Relaxed surfaces of WPt3 (Cm)

Miller indices refer to the conventional cell with roughly a = 8.8 Å, b = 3.9 Å, c = 28.4 Å, beta = 97.2°. A slab's termination, or an adsorbate's site, needn't be the most stable one. Unless it was free, the lattice is the bulk crystal's, which may come from another functional.

A (001) slab (24 Pt and 8 W atoms), relaxed in r2SCAN with the first 22 atoms held:
32
Lattice="3.9189 0 0 1.9595 4.4138 0 0 0 41.9503" pbc="T T F"
W 1.959 0.834 11.735
Pt 1.959 3.507 12.623
Pt 3.919 1.665 13.469
W 3.919 4.35 14.427
Pt 1.959 2.573 15.198
Pt 3.919 0.779 16.109
Pt 3.919 3.522 17.038
Pt 1.959 1.703 17.931
W 1.959 4.365 18.777
Pt 3.919 2.618 19.628
Pt 1.959 0.8 20.509
Pt 1.959 3.531 21.439
Pt 3.919 1.733 22.364
W 3.919 4.367 23.142
Pt 1.959 2.629 24.089
Pt 3.919 0.774 24.957
W 3.919 3.43 25.774
Pt 1.959 1.683 26.713
Pt 1.959 4.347 27.585
Pt 3.919 2.545 28.474
W 1.959 0.78 29.335
Pt 1.959 3.422 30.208
Pt 3.919 0.915 7.498
Pt 3.919 3.48 8.297
W 1.959 1.704 9.049
Pt 1.959 4.363 10.047
Pt 3.919 2.546 10.887
Pt 3.919 1.649 31.02
Pt 3.919 4.312 31.898
W 1.959 2.498 33.033
Pt 3.919 0.749 33.623
Pt 3.919 3.3 34.483

A (001) slab (24 Pt and 8 W atoms), relaxed in r2SCAN with the first 22 atoms held:
32
Lattice="3.9189 0 0 1.9595 4.4138 0 0 0 41.9636" pbc="T T F"
W 3.919 3.43 11.705
Pt 1.959 1.683 12.644
Pt 1.959 4.347 13.516
Pt 3.919 2.545 14.405
W 1.959 0.78 15.266
Pt 1.959 3.422 16.139
Pt 3.919 1.634 16.996
Pt 3.919 4.282 17.868
W 1.959 2.536 18.871
Pt 3.919 0.763 19.586
Pt 3.919 3.347 20.511
Pt 1.959 1.673 21.455
Pt 1.959 4.288 22.359
W 3.919 2.505 23.169
Pt 1.959 0.775 24.096
Pt 1.959 3.352 24.942
W 3.919 1.617 25.82
Pt 3.919 4.29 26.708
Pt 1.959 2.448 27.554
W 3.919 0.72 28.512
Pt 3.919 3.356 29.283
Pt 1.959 1.562 30.194
Pt 1.959 3.562 7.472
Pt 3.919 1.704 8.305
W 3.919 4.323 9.046
Pt 1.959 2.597 10.043
Pt 3.919 0.751 10.919
Pt 1.959 4.318 31.099
Pt 3.919 2.522 31.966
W 1.959 0.749 32.868
Pt 1.959 3.426 33.685
Pt 3.919 1.552 34.458

A (20-1) slab (72 Pt and 24 W atoms), relaxed in r2SCAN with the first 44 atoms held:
96
Lattice="3.9189 0 0 1.9595 28.1649 0 0 0 29.2921" pbc="T T F"
Pt 3.919 5.192 11.782
Pt 1.959 9.652 11.896
Pt 3.919 14.082 11.974
Pt 1.959 18.421 12.09
Pt 3.919 22.85 12.209
Pt 1.959 27.218 12.405
W 1.959 3.486 12.536
Pt 3.919 7.816 12.758
Pt 1.959 12.216 12.872
Pt 3.919 16.629 12.979
Pt 1.959 20.977 13.098
Pt 3.919 25.466 13.217
Pt 3.919 1.65 13.403
W 1.959 6.091 13.546
W 3.919 10.454 13.666
W 1.959 14.803 13.772
Pt 3.919 19.216 13.95
Pt 1.959 23.725 14.063
W 3.919 28.042 14.201
Pt 3.919 4.253 14.316
Pt 1.959 8.7 14.466
Pt 3.919 13.098 14.567
W 1.959 17.469 14.744
Pt 3.919 21.831 14.922
Pt 1.959 26.289 15.006
Pt 1.959 2.473 15.176
Pt 3.919 6.819 15.346
Pt 1.959 11.251 15.44
Pt 3.919 15.713 15.526
W 1.959 20.094 15.705
W 3.919 24.39 15.855
Pt 3.919 0.689 15.989
Pt 1.959 5.07 16.194
Pt 3.919 9.529 16.308
Pt 1.959 13.959 16.386
Pt 3.919 18.298 16.502
Pt 1.959 22.727 16.621
Pt 3.919 27.096 16.817
W 3.919 3.363 16.948
Pt 1.959 7.694 17.17
Pt 3.919 12.093 17.284
Pt 1.959 16.507 17.391
Pt 3.919 20.854 17.51
Pt 1.959 25.343 17.629
Pt 1.959 5.293 7.454
Pt 3.919 9.838 7.631
Pt 1.959 14.275 7.743
Pt 3.919 27.674 8.219
W 3.919 3.719 8.3
Pt 1.959 7.884 8.361
Pt 1.959 2.065 8.48
Pt 3.919 12.365 8.479
Pt 1.959 16.783 8.643
Pt 1.959 25.646 8.936
W 3.919 6.231 9.133
W 1.959 10.581 9.263
W 3.919 14.974 9.38
Pt 1.959 19.322 9.547
Pt 3.919 23.838 9.707
W 1.959 28.145 9.839
Pt 1.959 4.331 10
Pt 3.919 8.793 10.082
Pt 1.959 13.201 10.207
W 3.919 17.596 10.366
Pt 1.959 21.888 10.504
Pt 3.919 26.421 10.579
Pt 3.919 2.544 10.729
Pt 1.959 6.953 10.971
Pt 3.919 11.365 11.049
Pt 1.959 15.835 11.176
W 3.919 20.227 11.233
W 1.959 24.474 11.384
Pt 1.959 0.841 11.558
Pt 1.959 1.544 17.804
W 3.919 5.964 17.953
W 1.959 10.32 18.088
W 3.919 14.674 18.242
Pt 1.959 19.087 18.293
Pt 3.919 23.62 18.41
W 1.959 27.919 18.573
Pt 1.959 4.08 18.7
Pt 3.919 8.528 18.894
Pt 1.959 13.041 18.981
W 3.919 17.358 19.12
Pt 1.959 21.711 19.256
Pt 3.919 2.277 19.455
Pt 1.959 6.607 19.624
Pt 3.919 11.059 19.725
Pt 1.959 15.598 19.924
Pt 3.919 25.859 19.915
W 3.919 19.913 20.11
W 1.959 24.208 20.124
Pt 1.959 0.254 20.159
Pt 1.959 18.144 20.839
Pt 3.919 22.643 20.989
Pt 1.959 20.668 21.727

A (201) slab (72 Pt and 24 W atoms), relaxed in r2SCAN with the first 41 atoms held:
96
Lattice="3.9189 0 0 1.9595 29.2808 0 0 0 28.6325" pbc="T T F"
Pt 3.919 16.51 11.614
Pt 3.919 19.242 11.804
Pt 3.919 22.001 11.951
Pt 3.919 24.787 12.089
W 3.919 27.509 12.209
Pt 1.959 1.098 12.31
Pt 1.959 3.874 12.479
Pt 1.959 6.632 12.565
Pt 1.959 9.389 12.775
Pt 1.959 12.263 12.875
Pt 1.959 15.002 13.032
W 1.959 17.74 13.111
W 1.959 20.575 13.234
W 1.959 23.368 13.36
Pt 1.959 26.154 13.439
Pt 1.959 28.952 13.612
W 3.919 2.424 13.774
Pt 3.919 5.194 13.922
Pt 3.919 7.976 14.11
Pt 3.919 10.772 14.249
W 3.919 13.561 14.32
Pt 3.919 16.354 14.383
Pt 3.919 19.136 14.51
Pt 3.919 21.895 14.661
Pt 3.919 24.636 14.852
Pt 3.919 27.547 14.944
Pt 1.959 0.996 15.07
Pt 1.959 3.737 15.234
W 1.959 6.576 15.343
W 1.959 9.365 15.521
Pt 1.959 12.129 15.612
Pt 1.959 14.856 15.772
Pt 1.959 17.723 15.858
Pt 1.959 20.455 16.048
Pt 1.959 23.214 16.195
Pt 1.959 26 16.333
W 1.959 28.721 16.452
Pt 3.919 2.311 16.554
Pt 3.919 5.087 16.723
Pt 3.919 7.845 16.809
Pt 3.919 10.601 17.019
Pt 1.959 15.423 7.528
Pt 1.959 18.089 7.637
Pt 1.959 20.775 7.762
Pt 1.959 23.48 7.874
Pt 1.959 29.137 8.122
W 1.959 26.351 8.19
Pt 3.919 2.509 8.296
Pt 3.919 11.158 8.744
Pt 3.919 13.825 8.797
W 3.919 16.589 8.872
W 3.919 19.379 9.044
Pt 3.919 24.935 8.976
W 3.919 22.159 9.083
W 1.959 1.238 9.329
Pt 3.919 27.706 9.282
Pt 1.959 3.991 9.751
Pt 1.959 6.729 9.873
Pt 1.959 9.454 10.015
W 1.959 12.35 10.084
Pt 1.959 15.139 10.199
Pt 1.959 17.948 10.337
Pt 1.959 20.703 10.469
Pt 1.959 23.45 10.626
Pt 1.959 26.305 10.728
W 3.919 5.31 10.945
Pt 1.959 29.01 10.893
Pt 3.919 2.524 11.05
W 3.919 8.162 11.26
Pt 3.919 10.863 11.379
Pt 3.919 13.621 11.547
Pt 3.919 13.492 17.106
Pt 3.919 16.26 17.255
W 3.919 18.977 17.416
W 3.919 21.796 17.47
W 3.919 24.551 17.643
Pt 3.919 27.318 17.725
Pt 1.959 0.88 17.853
W 1.959 3.566 18.251
Pt 1.959 6.359 18.282
Pt 1.959 9.139 18.265
Pt 1.959 11.979 18.444
W 1.959 14.77 18.562
Pt 1.959 17.643 18.615
Pt 1.959 20.371 18.744
Pt 1.959 23.085 18.884
Pt 1.959 25.778 19.024
Pt 1.959 28.682 19.005
Pt 3.919 2.23 19.321
Pt 3.919 4.89 19.44
W 3.919 7.761 19.52
W 3.919 10.521 19.707
Pt 3.919 13.27 19.861
Pt 3.919 15.936 19.894
Pt 1.959 8.933 20.911
Pt 1.959 11.647 21.115

A (100) slab (72 Pt and 24 W atoms), relaxed in r2SCAN with the first 48 atoms held:
96
Lattice="3.9189 0 0 0 28.3872 0 0 0 29.5428" pbc="T T F"
Pt 1.959 14.815 11.748
W 1.959 0.564 11.778
Pt 0 7.599 11.831
Pt 0 21.8 11.786
Pt 1.959 3.28 12.338
Pt 1.959 17.487 12.344
Pt 0 24.665 12.312
Pt 0 10.426 12.359
Pt 0 27.345 12.845
Pt 1.959 6.003 12.94
Pt 0 13.111 12.924
Pt 1.959 20.193 12.902
Pt 0 1.644 13.418
W 0 15.806 13.412
Pt 1.959 8.747 13.496
Pt 1.959 22.927 13.455
W 0 4.434 13.95
W 1.959 11.494 13.983
W 0 18.591 13.957
W 1.959 25.6 13.98
Pt 1.959 0.036 14.51
W 0 7.165 14.542
Pt 1.959 14.246 14.463
W 0 21.334 14.499
Pt 0 9.885 15.046
Pt 1.959 16.978 15.003
Pt 0 24.077 14.994
Pt 1.959 2.755 15.091
Pt 1.959 5.47 15.589
Pt 0 12.557 15.612
Pt 1.959 19.684 15.566
Pt 0 26.818 15.583
Pt 0 15.379 16.125
W 0 1.128 16.155
Pt 1.959 8.164 16.208
Pt 1.959 22.365 16.164
Pt 0 3.844 16.715
Pt 1.959 10.991 16.737
Pt 0 18.052 16.722
Pt 1.959 25.229 16.69
Pt 1.959 27.909 17.223
Pt 0 6.568 17.317
Pt 1.959 13.675 17.302
Pt 0 20.758 17.28
Pt 1.959 2.208 17.795
W 1.959 16.371 17.789
Pt 0 23.492 17.833
Pt 0 9.311 17.873
Pt 0 14.362 7.546
Pt 1.959 9.944 8.117
Pt 0 16.985 8.053
Pt 0 5.362 8.645
Pt 1.959 12.577 8.562
Pt 0 19.63 8.577
Pt 0 8.102 9.124
W 1.959 15.303 9.051
Pt 0 22.3 9.099
W 0 10.925 9.616
W 1.959 18.044 9.629
W 1.959 3.972 9.751
W 0 25.08 9.814
Pt 0 13.667 10.141
W 1.959 20.791 10.089
W 1.959 6.579 10.159
Pt 0 28.06 10.232
Pt 0 2.281 10.372
Pt 1.959 23.575 10.411
Pt 1.959 9.282 10.691
Pt 0 16.427 10.696
Pt 1.959 26.314 11.018
Pt 0 19.126 11.239
Pt 0 4.868 11.299
Pt 1.959 11.981 11.255
W 1.959 19.145 18.329
W 1.959 4.975 18.402
W 0 12.048 18.372
W 0 26.137 18.371
Pt 0 0.568 18.825
Pt 0 14.879 18.823
W 1.959 7.744 18.903
W 1.959 21.849 18.91
Pt 0 3.357 19.397
Pt 1.959 10.405 19.447
Pt 0 17.548 19.363
Pt 1.959 24.552 19.409
Pt 1.959 13.037 19.874
Pt 0 20.204 19.914
Pt 1.959 27.323 19.92
Pt 0 5.973 19.971
Pt 0 8.608 20.466
Pt 0 22.839 20.461
W 1.959 1.507 20.682
Pt 0 25.69 20.884
Pt 1.959 4.289 20.982
Pt 0 28.379 21.568
Pt 0 2.581 21.971
